Relaxed surfaces of InSb3O6 (Ia-3)

Miller indices refer to the conventional cell with roughly a = 10.6 Å. A slab's termination, or an adsorbate's site, needn't be the most stable one. Unless it was free, the lattice is the bulk crystal's, which may come from another functional.

A (111) slab (16 In, 96 O and 48 Sb atoms), relaxed in r2SCAN+rVV10 with the first 80 atoms held:
160
Lattice="15.5697 0 0 7.7848 13.4837 0 0 0 25.6864" pbc="T T F"
O 11.474 2.123 10.348
O 3.886 2.486 10.348
O 7.995 8.875 10.348
O 7.988 2.101 10.379
O 5.61 5.515 10.379
O 9.756 5.868 10.379
O 13.604 5.871 10.389
O 19.252 8.846 10.389
O 13.852 12.25 10.389
O 15.576 2.222 10.722
O 9.706 12.368 10.722
O 21.427 12.378 10.722
Sb 12 0.186 10.991
Sb 1.946 2.999 10.991
Sb 9.731 2.999 10.991
Sb 5.516 3.557 10.991
Sb 8.107 6.928 10.991
Sb 9.409 10.299 10.991
In 0 0 11.254
In 7.785 0 11.254
In 3.892 6.742 11.254
In 11.677 6.742 11.254
Sb 13.946 3.185 11.517
Sb 15.247 6.556 11.517
Sb 17.838 9.927 11.517
Sb 13.623 10.485 11.517
Sb 21.408 10.485 11.517
Sb 11.355 13.298 11.517
O 1.927 1.106 11.787
O 13.649 1.116 11.787
O 7.779 11.262 11.787
O 9.502 1.234 12.119
O 4.102 4.638 12.119
O 9.75 7.612 12.119
O 13.598 7.616 12.129
O 17.745 7.969 12.129
O 15.366 11.383 12.129
O 15.36 4.609 12.16
O 19.468 10.998 12.16
O 11.881 11.361 12.16
O 19.258 6.617 13.526
O 11.671 6.98 13.526
O 15.779 13.37 13.526
O 13.852 3.261 13.567
O 15.773 6.595 13.557
O 13.395 10.01 13.557
O 17.541 10.362 13.557
O 21.389 10.366 13.567
O 11.468 13.341 13.567
O 5.858 3.389 13.9
O 9.706 3.378 13.9
O 7.791 6.716 13.9
Sb 9.409 1.31 14.169
Sb 4.215 4.681 14.169
Sb 9.731 7.493 14.169
Sb 17.516 7.493 14.169
Sb 13.301 8.052 14.169
Sb 15.892 11.423 14.169
In 7.785 4.495 14.432
In 15.57 4.495 14.432
In 11.677 11.236 14.432
In 19.462 11.236 14.432
Sb 2.269 0.937 14.696
Sb 5.839 1.496 14.696
Sb 13.623 1.496 14.696
Sb 11.355 4.308 14.696
Sb 6.161 7.679 14.696
Sb 7.462 11.05 14.696
O 7.779 2.273 14.965
O 5.864 5.611 14.965
O 9.712 5.6 14.965
O 3.899 2.009 15.338
O 11.881 2.372 15.338
O 15.366 2.394 15.307
O 17.287 5.728 15.297
O 7.575 9.103 15.338
O 11.887 9.132 15.297
O 17.535 12.107 15.297
O 21.383 12.11 15.307
O 9.96 12.463 15.307
O 11.67 1.332 6.543
O 3.103 2.711 6.543
O 8.581 9.441 6.543
O 16.662 4.852 7.047
O 11.441 10.112 7.047
O 18.606 12.004 7.047
Sb 16.815 2.899 7.054
Sb 9.673 10.956 7.054
Sb 20.221 13.112 7.054
O 17.498 7.614 7.45
O 13.415 8.006 7.45
O 15.796 11.347 7.45
In 15.57 8.989 7.89
O 5.651 0.975 8.311
In 4.126 2.358 8.256
In 11.464 2.394 8.256
O 11.9 4.406 8.311
Sb 13.521 6.043 8.321
O 5.804 8.102 8.311
In 7.764 8.731 8.256
Sb 19.146 8.688 8.321
Sb 14.042 12.237 8.321
Sb 7.392 1.995 8.396
Sb 10.146 5.405 8.396
Sb 5.816 6.084 8.396
Sb 17.103 6.033 8.559
Sb 12.243 9.139 8.559
Sb 17.363 11.795 8.559
O 15.383 7.076 8.755
O 17.32 9.784 8.755
O 14.006 10.107 8.755
O 12.288 0.341 8.909
O 1.936 2.672 8.909
O 5.932 3.445 8.902
O 9.62 3.415 8.902
O 7.803 6.624 8.902
O 9.131 10.471 8.909
O 19.356 6.682 9.015
O 11.678 6.864 9.015
O 15.675 13.422 9.015
O 15.464 4.556 16.672
O 19.461 11.115 16.672
O 11.783 11.297 16.672
O 1.853 1.049 16.785
O 13.735 1.08 16.785
O 5.849 1.823 16.777
O 11.067 4.154 16.777
O 6.439 7.507 16.777
O 7.767 11.355 16.785
O 17.133 7.871 16.932
O 13.82 8.194 16.932
O 15.756 10.902 16.932
Sb 13.776 6.183 17.128
Sb 18.897 8.839 17.128
Sb 14.036 11.946 17.128
Sb 15.962 2.5 17.291
Sb 9.753 11.894 17.291
Sb 20.993 12.574 17.291
O 11.455 0.088 17.376
In 3.659 2.136 17.43
In 11.89 2.1 17.43
O 2.134 3.52 17.376
Sb 17.097 5.742 17.365
In 7.806 9.247 17.43
Sb 11.994 9.29 17.365
O 9.766 9.876 17.376
Sb 17.618 11.936 17.365
In 15.57 8.989 17.796
O 15.343 6.631 18.236
O 17.725 9.972 18.236
O 13.641 10.364 18.236
Sb 6.54 1.595 18.633
Sb 10.918 4.866 18.633
O 12.533 5.975 18.639
Sb 5.897 7.023 18.633
O 19.699 7.867 18.639
O 14.477 13.126 18.639
O 4.682 1.784 19.144
O 11.684 3.163 19.144
O 6.989 8.537 19.144

A (110) slab (8 In, 48 O and 24 Sb atoms), relaxed in r2SCAN+rVV10 with the first 32 atoms held:
80
Lattice="9.5344 0 0 -3.1781 8.9892 0 0 0 29.9287" pbc="T T F"
Sb 7.682 1.31 11.404
Sb 4.504 6.928 12.705
O 3.892 2.101 12.824
O 3.861 8.875 12.818
In 4.767 0 13.028
O 8.478 2.273 13.034
In -1.589 4.495 13.028
O -2.121 6.716 13.022
O 2.495 0.114 13.237
O 2.464 6.888 13.231
Sb 1.852 2.061 13.35
Sb -1.326 7.679 14.651
O 0.724 7.755 14.745
O -1.057 5.611 14.949
O 0.724 1.377 14.993
Sb 8.209 1.496 14.974
O 2.464 3.121 14.999
O 7.413 3.389 14.955
Sb 1.852 5.991 14.974
O 3.892 5.515 15.203
Sb 4.504 3.557 15.296
Sb 7.682 4.681 16.598
O 5.632 4.638 16.71
O 2.495 6.866 16.717
O -0.683 2.009 16.914
In 1.589 2.247 16.92
O 3.861 2.486 16.926
In 4.767 6.742 16.92
O 7.039 6.617 17.124
O 3.902 8.846 17.13
Sb 1.852 8.803 17.243
Sb 8.209 0.937 18.544
Sb -1.892 8.652 7.077
O 1.424 1.571 7.208
Sb 2.436 5.82 7.83
O -0.268 8.108 8.131
O 4.277 5.585 8.239
O 2.917 7.919 8.153
O 6.383 8.617 8.571
O 4.555 1.477 8.736
In 1.028 2.186 9.08
Sb 1.346 8.593 9.051
O 1.836 4.227 9.211
In 5.069 7.172 9.3
O 1.321 6.629 9.618
Sb 7.812 4.455 9.886
O -0.655 2.56 10.159
O 6.798 6.297 10.266
O 2.293 1.581 10.551
Sb 4.105 2.285 10.633
O 4.646 0.211 10.93
O 3.817 6.63 10.899
Sb 1.72 5.212 10.97
Sb -1.819 7.794 11.236
O -0.339 5.122 11.273
O 6.807 3.805 11.426
O 5.903 8.64 11.373
O 0.61 0.368 18.227
O 5.403 1.367 18.752
O 2.239 2.786 18.905
Sb 4.372 3.052 18.88
Sb -1.96 7.455 18.896
O 1.392 7.967 18.948
O 5.392 7.094 19.056
O -0.331 5.707 19.212
O -0.52 2.642 19.719
Sb 1.528 6.056 19.874
Sb 1.23 2.443 20.636
In -1.25 4.457 20.637
In 5.164 0.157 20.689
O 4.083 2.14 20.948
O 7.086 6.17 20.857
O 4.529 4.863 21.029
Sb 5.193 6.646 21.031
O 0.841 4.276 21.256
O 1.338 7.256 21.387
O 6.777 3.228 21.532
Sb 7.27 1.319 22.171
Sb 4.813 3.285 22.436
O 5.759 1.707 23.347

A (211) slab (12 In, 72 O and 36 Sb atoms), relaxed in r2SCAN+rVV10 with the first 48 atoms held:
120
Lattice="9.5344 0 0 0 15.5697 0 0 0 28.0368" pbc="T T F"
Sb 5.031 6.161 11.581
O 7.071 1.717 11.665
O 2.121 5.82 11.75
O 2.121 1.971 11.76
O 2.454 13.395 11.878
O 7.071 5.864 12.017
O 7.08 9.712 12.021
Sb 4.504 13.301 11.954
Sb 5.031 1.946 12.14
Sb 5.031 9.731 12.14
O 5.673 7.791 12.653
Sb 8.209 11.355 12.705
O 0.714 11.881 12.745
O 0.683 15.366 12.767
In 7.945 0 12.891
O 1.057 3.899 12.866
In 7.945 7.785 12.891
O 5.3 11.671 12.917
O 5.673 0.204 13.016
O 5.642 3.689 13.038
Sb 7.682 4.215 13.077
O 0.683 7.779 13.13
Sb 1.326 5.839 13.642
Sb 1.326 13.623 13.642
Sb 1.852 2.269 13.829
O 8.81 5.858 13.762
O 8.82 9.706 13.765
O 3.902 2.175 13.905
O 4.235 9.75 14.033
O 4.235 13.598 14.022
O 8.82 13.852 14.118
Sb 1.326 9.409 14.201
O 7.039 4.102 15.024
Sb 5.031 15.247 14.952
O 7.08 15.36 14.995
In 4.767 3.892 15.139
In 4.767 11.677 15.139
O 2.495 3.683 15.253
O 2.454 7.995 15.282
Sb 4.504 8.107 15.325
Sb 8.209 13.946 16.076
O 0.714 9.502 16.159
O 5.3 13.604 16.244
O 5.3 9.756 16.255
Sb 7.682 5.516 16.448
O 5.632 5.61 16.372
O 0.724 1.927 16.515
O 0.714 13.649 16.512
Sb 3.096 2.745 6.153
O 3.12 1.024 7.001
O 6.057 14.171 7.242
O 4.578 3.409 7.255
Sb 1.317 10.383 7.336
O 1.814 3.583 7.449
O 4.74 6.497 7.399
O 2.83 9.193 7.42
Sb 0.769 5.205 7.778
O 8.149 11.698 7.886
In 4.536 15.396 7.91
Sb 6.216 5.859 8.417
O 0.101 9.364 8.543
Sb 7.443 13.489 8.46
In 3.645 7.782 8.59
Sb 4.264 12.124 8.741
O 1.891 11.626 8.751
O 2.055 6.283 8.876
O 3.608 13.938 8.966
O 5.216 1.374 9.161
Sb 4.187 3.034 9.151
Sb 7.98 10.236 9.207
O 0.062 4.625 9.477
O 5.56 4.379 9.626
O 6.159 12.543 9.595
O 5.51 7.097 9.848
Sb 7.768 1.267 9.873
O 0.065 1.915 10.37
O 2.834 8.289 10.486
Sb 1.244 7.227 10.571
O 3.78 11.685 10.629
O 9.019 11.109 10.706
In 1.256 3.679 10.823
In 1.608 11.744 10.785
O 8.457 15.216 10.822
Sb 1.212 0.304 10.895
Sb 8.163 9.264 16.227
O 7.74 11.16 16.168
Sb 8.229 1.96 16.43
O 3.226 11.402 16.449
O 8.704 0.098 17.136
O 4.164 3.867 17.225
O 8.697 3.914 17.169
Sb 2.144 3.231 17.293
O 3.971 7.544 17.297
In 1.768 7.805 17.337
In 1.344 0.063 17.413
O 9.334 7.18 17.488
O 2.937 1.442 17.614
O 5.46 0.239 17.681
Sb 4.054 10.297 17.823
Sb 4.602 5.733 18.119
O 7.951 9.377 18.213
O 7.302 2.089 18.325
In 7.523 11.616 18.257
Sb 1.396 12.649 18.273
Sb 5.116 13.852 18.262
O 2.465 5.882 18.431
O 5.41 11.531 18.42
O 7.322 5.728 18.538
O 6.975 13.63 18.668
Sb 5.201 1.72 18.858
O 1.526 14.44 19.033
O 9.332 11.983 19.06
Sb 8.573 7.606 19.248
In 8.463 4.109 19.274
O 1.236 8.075 19.492
Sb 8.068 0.801 19.866
O 0.103 5.661 20.074
Sb 1.895 6.37 20.257
O 6.18 0.883 20.384
O 8.751 2.534 20.488

A (201) slab (20 In, 120 O and 60 Sb atoms), relaxed in r2SCAN+rVV10 with the first 84 atoms held:
200
Lattice="11.0094 0 0 0 24.6178 0 0 0 27.7235" pbc="T T F"
Sb 5.049 11.078 11.4
Sb 10.553 11.078 11.4
Sb 0.456 23.387 11.4
Sb 5.961 23.387 11.4
Sb 8.257 5.331 11.604
Sb 2.752 17.64 11.604
O 1.534 2.987 11.824
O 9.764 9.165 11.796
O 9.476 15.296 11.824
O 1.246 21.474 11.796
O 3.962 9.419 11.933
O 7.047 21.728 11.933
O 9.764 2.862 12.094
O 1.534 9.025 12.058
O 1.246 15.171 12.094
O 9.476 21.334 12.058
O 3.962 3.124 12.215
Sb 0 7.589 12.223
O 7.047 15.432 12.215
Sb 0 19.898 12.223
In 2.752 1.231 12.631
In 8.257 1.231 12.631
In 2.752 13.54 12.631
In 8.257 13.54 12.631
Sb 5.505 7.181 13.039
O 9.467 11.647 13.047
Sb 5.505 19.49 13.039
O 1.542 23.956 13.047
O 7.038 5.746 13.204
O 4.259 11.909 13.168
O 3.971 18.055 13.204
O 6.75 24.217 13.168
O 9.467 5.352 13.329
O 1.542 17.661 13.329
O 7.038 11.784 13.437
O 3.971 24.093 13.437
O 4.259 5.606 13.465
O 6.75 17.914 13.465
Sb 2.752 9.439 13.658
Sb 8.257 21.748 13.658
Sb 5.049 3.693 13.862
Sb 10.553 3.693 13.862
Sb 0.456 16.002 13.862
Sb 5.961 16.002 13.862
Sb 8.257 10.255 14.066
Sb 2.752 22.564 14.066
O 4.259 1.78 14.258
O 3.971 7.911 14.286
O 6.75 14.089 14.258
O 7.038 20.22 14.286
O 9.467 2.033 14.395
O 1.542 14.342 14.395
O 7.038 1.639 14.52
O 3.971 13.948 14.52
O 6.75 7.786 14.555
O 4.259 20.095 14.555
Sb 5.505 0.204 14.685
O 1.542 8.047 14.676
Sb 5.505 12.513 14.685
O 9.467 20.356 14.676
In 2.752 6.154 15.093
In 8.257 6.154 15.093
In 2.752 18.463 15.093
In 8.257 18.463 15.093
O 3.962 4.262 15.509
Sb 0 12.105 15.501
O 7.047 16.571 15.509
Sb 0 24.414 15.501
O 9.764 4.523 15.63
O 1.246 16.832 15.63
O 9.476 10.669 15.666
O 1.534 22.978 15.666
O 7.047 10.275 15.791
O 3.962 22.584 15.791
O 1.534 4.398 15.899
O 1.246 10.529 15.927
O 9.476 16.707 15.899
O 9.764 22.838 15.927
Sb 8.257 2.054 16.12
Sb 2.752 14.363 16.12
Sb 0.456 8.616 16.324
Sb 5.961 8.616 16.324
Sb 5.049 20.925 16.324
Sb 10.553 20.925 16.324
O 9.226 18.749 7.53
O 6.834 15.78 7.652
Sb 5.798 9.641 7.967
O 7.645 5.332 8.236
In 8.177 17.198 8.186
O 3.689 20.412 8.204
Sb 5.255 21.585 8.214
O 6.683 1.562 8.297
O 7.136 8.167 8.324
O 4.829 13.595 8.38
Sb 10.481 19.856 8.528
O 9.359 21.417 8.597
In 7.495 3.401 8.812
Sb 0.912 6.451 8.821
Sb 8.502 11.745 8.802
Sb 6.159 6.416 8.898
Sb 2.779 23.873 9.025
Sb 7.985 0.306 9.101
Sb 5.213 18.256 9.078
O 2.782 6.838 9.241
O 9.404 10.07 9.175
O 6.771 10.878 9.163
Sb 3.186 13.177 9.322
Sb 6.033 14.95 9.259
O 1.499 22.469 9.33
O 4.691 8.993 9.367
O 6.269 20.392 9.38
O 9.029 2.247 9.508
O 4.666 16.327 9.512
O 6.969 23.077 9.644
O 3.253 3.779 9.661
O 9.265 16.39 9.711
O 4.128 22.534 9.685
O 0.717 4.898 9.995
In 8.597 8.381 10.047
O 6.987 17.774 10.001
In 2.611 20.69 9.971
O 3.51 11.366 10.133
O 6.008 3.925 10.208
O 0.599 7.865 10.173
In 8.126 21.135 10.192
Sb 4.648 2.578 10.288
In 2.825 8.634 10.307
O 9.888 19.487 10.431
O 4.071 18.959 10.547
Sb 10.749 2.08 10.582
O 7.062 6.911 10.598
O 8.946 12.382 10.645
O 2.222 0.073 10.747
Sb 11.001 14.567 10.724
O 7.155 0.672 10.915
O 9.527 6.742 10.996
O 3.888 13.889 10.989
O 1.555 19.139 10.975
Sb 2.332 4.657 11.168
Sb 8.364 16.99 11.373
O 10.025 0.461 11.629
O 0.684 12.856 11.686
O 0.684 19.147 16.037
O 10.025 6.924 16.095
Sb 8.364 15.013 16.351
Sb 2.332 2.728 16.556
O 9.527 0.644 16.728
O 1.555 12.864 16.749
O 3.888 18.114 16.735
O 7.155 6.714 16.808
O 2.222 7.313 16.976
Sb 11.001 17.436 16.999
O 7.062 0.474 17.125
Sb 10.749 5.305 17.142
O 8.946 19.621 17.078
O 4.071 13.044 17.176
O 9.888 12.516 17.293
Sb 4.648 4.807 17.435
In 2.825 23.37 17.417
O 6.008 3.461 17.516
In 8.126 10.868 17.532
O 3.51 20.638 17.591
O 0.599 24.138 17.551
O 0.717 2.488 17.729
O 6.987 14.23 17.722
In 8.597 23.622 17.676
In 2.611 11.314 17.753
O 4.128 9.469 18.038
O 9.265 15.613 18.013
O 3.253 3.606 18.063
O 6.969 8.926 18.079
O 9.029 5.138 18.216
O 4.666 15.676 18.212
O 6.269 11.611 18.344
O 1.499 9.534 18.393
Sb 3.186 18.826 18.402
O 4.691 23.011 18.357
O 2.782 0.548 18.482
Sb 6.033 17.053 18.465
O 9.404 21.933 18.548
Sb 7.985 7.079 18.622
Sb 5.213 13.747 18.645
O 6.771 21.125 18.561
Sb 2.779 8.13 18.699
Sb 6.159 0.969 18.826
Sb 0.912 0.935 18.903
In 7.495 3.984 18.912
Sb 8.502 20.258 18.921
O 9.359 10.586 19.126
Sb 10.481 12.147 19.195
O 4.829 18.408 19.344
O 6.683 5.824 19.426
O 7.136 23.837 19.399
O 7.645 2.054 19.487
Sb 5.255 10.418 19.51
O 3.689 11.592 19.52
In 8.177 14.805 19.538
Sb 5.798 22.362 19.757
O 6.834 16.223 20.072
O 9.226 13.254 20.193

A (321) slab (16 In, 96 O and 48 Sb atoms), relaxed in r2SCAN+rVV10 with the first 62 atoms held:
160
Lattice="9.5344 0 0 -3.1781 23.7831 0 0 0 27.3595" pbc="T T F"
O -0.714 17.185 11.323
O 5.632 5.7 11.398
Sb 7.682 5.803 11.462
Sb 1.326 17.694 11.462
Sb -1.326 23.288 11.584
O -0.683 21.286 11.72
Sb 5.031 15.641 11.832
O 7.08 15.535 11.889
O 8.81 3.152 12.018
In 7.945 9.343 11.953
In 1.589 21.235 11.953
Sb 1.326 3.046 12.075
O 3.861 21.184 12.187
Sb 4.504 19.182 12.323
Sb 5.031 0.993 12.445
Sb -1.326 12.884 12.445
O 2.454 19.178 12.444
O 3.892 7.015 12.545
O 0.724 12.987 12.509
O 7.071 1.502 12.584
O 2.121 1.263 12.713
O 8.478 7.246 12.687
Sb 1.852 7.149 13.055
O 2.464 22.956 13.175
O 7.039 4.92 13.264
Sb 1.852 11.394 13.303
In 4.767 5.096 13.425
O -1.057 11.027 13.403
In -1.589 16.988 13.425
O 0.683 17.215 13.352
O -2.121 22.949 13.446
O 5.673 16.76 13.497
Sb 4.504 22.582 13.547
O 2.495 5.273 13.586
O 3.892 11.02 13.675
Sb 7.682 3.043 13.795
O 7.413 8.929 14.136
O 1.057 2.947 14.163
O 5.642 3.178 14.305
O 2.464 8.691 14.266
O 5.632 20.989 14.34
Sb 4.504 9.2 14.404
O 3.902 14.798 14.405
Sb -1.852 21.092 14.404
Sb 1.852 14.794 14.526
O 2.495 12.792 14.663
O 0.724 7.041 14.831
Sb 8.209 7.147 14.774
In 1.589 0.849 14.896
In 4.767 12.741 14.896
Sb 1.326 18.335 15.018
O -0.724 18.441 14.961
O 7.039 12.69 15.129
Sb 7.682 10.688 15.266
Sb 1.852 4.39 15.388
O 5.632 10.684 15.387
Sb 5.031 16.282 15.388
O 3.902 4.493 15.451
O 7.071 16.791 15.526
O 3.892 22.304 15.487
O -1.057 22.535 15.629
O 2.121 16.552 15.655
Sb 7.904 0.148 7.116
O 5.723 22.302 7.362
O 4.905 2.231 7.932
O 2.613 4.376 7.915
O 5.149 19.353 7.866
O 3.084 23.388 8.058
Sb 3.234 14.573 8.305
O 1.417 13.91 8.452
O 2.998 16.469 8.65
O 8.497 1.246 8.686
Sb 4.726 0.498 8.84
Sb 1.174 2.136 8.796
In 1.107 5.538 8.796
Sb 4.159 3.78 8.936
Sb 5.509 20.954 8.904
O 1.812 7.477 8.999
Sb 0.063 8.403 8.981
In 4.522 17.772 9.059
O -0.684 6.604 9.184
O -2.022 20.516 9.236
O 0.216 3.756 9.265
O 4.438 11.442 9.52
Sb 7.172 11.564 9.553
O 2.968 2.531 9.918
Sb 2.954 10.18 9.903
O 5.728 16.363 10.027
O 6.307 13.273 10.074
Sb -1.587 15.782 10.114
O 3.335 13.961 10.263
In 1.126 13.273 10.377
O 4.688 19.343 10.426
O 5.812 1.128 10.491
In 7.971 1.74 10.604
O -0.734 12.016 10.623
O 0.619 1.568 10.666
Sb 4.754 7.422 10.684
O 0.574 19.474 10.715
O 0.116 9.083 10.815
Sb -1.437 19.668 10.866
O 6.667 7.888 11.002
O -0.368 14.542 11.025
Sb 4.667 12.649 11.092
O 2.361 11.561 11.249
O 3.939 9.24 11.262
O 6.611 10.845 11.283
O 0.731 23.269 11.516
O 3.841 17.225 11.799
Sb 1.901 21.91 15.391
Sb 4.981 2.815 16.199
O 1.634 23.61 16.205
O 2.337 2.43 16.314
In 1.509 8.332 16.28
O 5.547 14.389 16.287
O -2.312 20.287 16.317
In 4.929 20.596 16.414
O 3.503 9.048 16.473
O -0.607 8.459 16.606
O 2.185 14.468 16.556
O 0.314 0.818 16.669
Sb 7.443 13.873 16.691
Sb -1.838 18.286 16.7
O 7.022 2.401 16.758
Sb 5.474 6.182 16.809
O 2.677 20.504 16.808
O 5.521 18.508 16.967
O 0.357 12.612 17.262
O 0.88 18.266 17.316
O 7.405 6.064 17.351
O 0.313 4.032 17.604
O 5.53 4.368 17.58
Sb -1.518 22.216 17.597
In 1.992 16.349 17.728
Sb 7.514 0.778 17.862
O 0.357 21.52 17.932
Sb 1.236 1.983 17.973
O 7.07 12.488 18.045
Sb 2.062 13.193 18.046
In 7.724 3.985 18.128
O 0.813 6.932 18.089
Sb 4.335 9.216 18.236
In 1.261 23.499 18.231
O 2.451 0.153 18.254
O 4.733 7.261 18.311
Sb 8.425 7.582 18.386
Sb 1.788 19.688 18.371
O 3.185 18.035 18.498
O 4.774 20.493 18.549
In -0.744 11.543 18.584
O 8.445 2.113 18.933
O 2.486 9.326 18.885
Sb 5.053 18.623 18.886
O 5.87 0.822 19.017
Sb 0.997 5.186 19.063
O 1.633 14.857 19.056
O -0.302 9.598 19.254
O 8.681 5.392 19.578
O 0.923 11.809 19.934
Sb 1.289 9.964 20.358
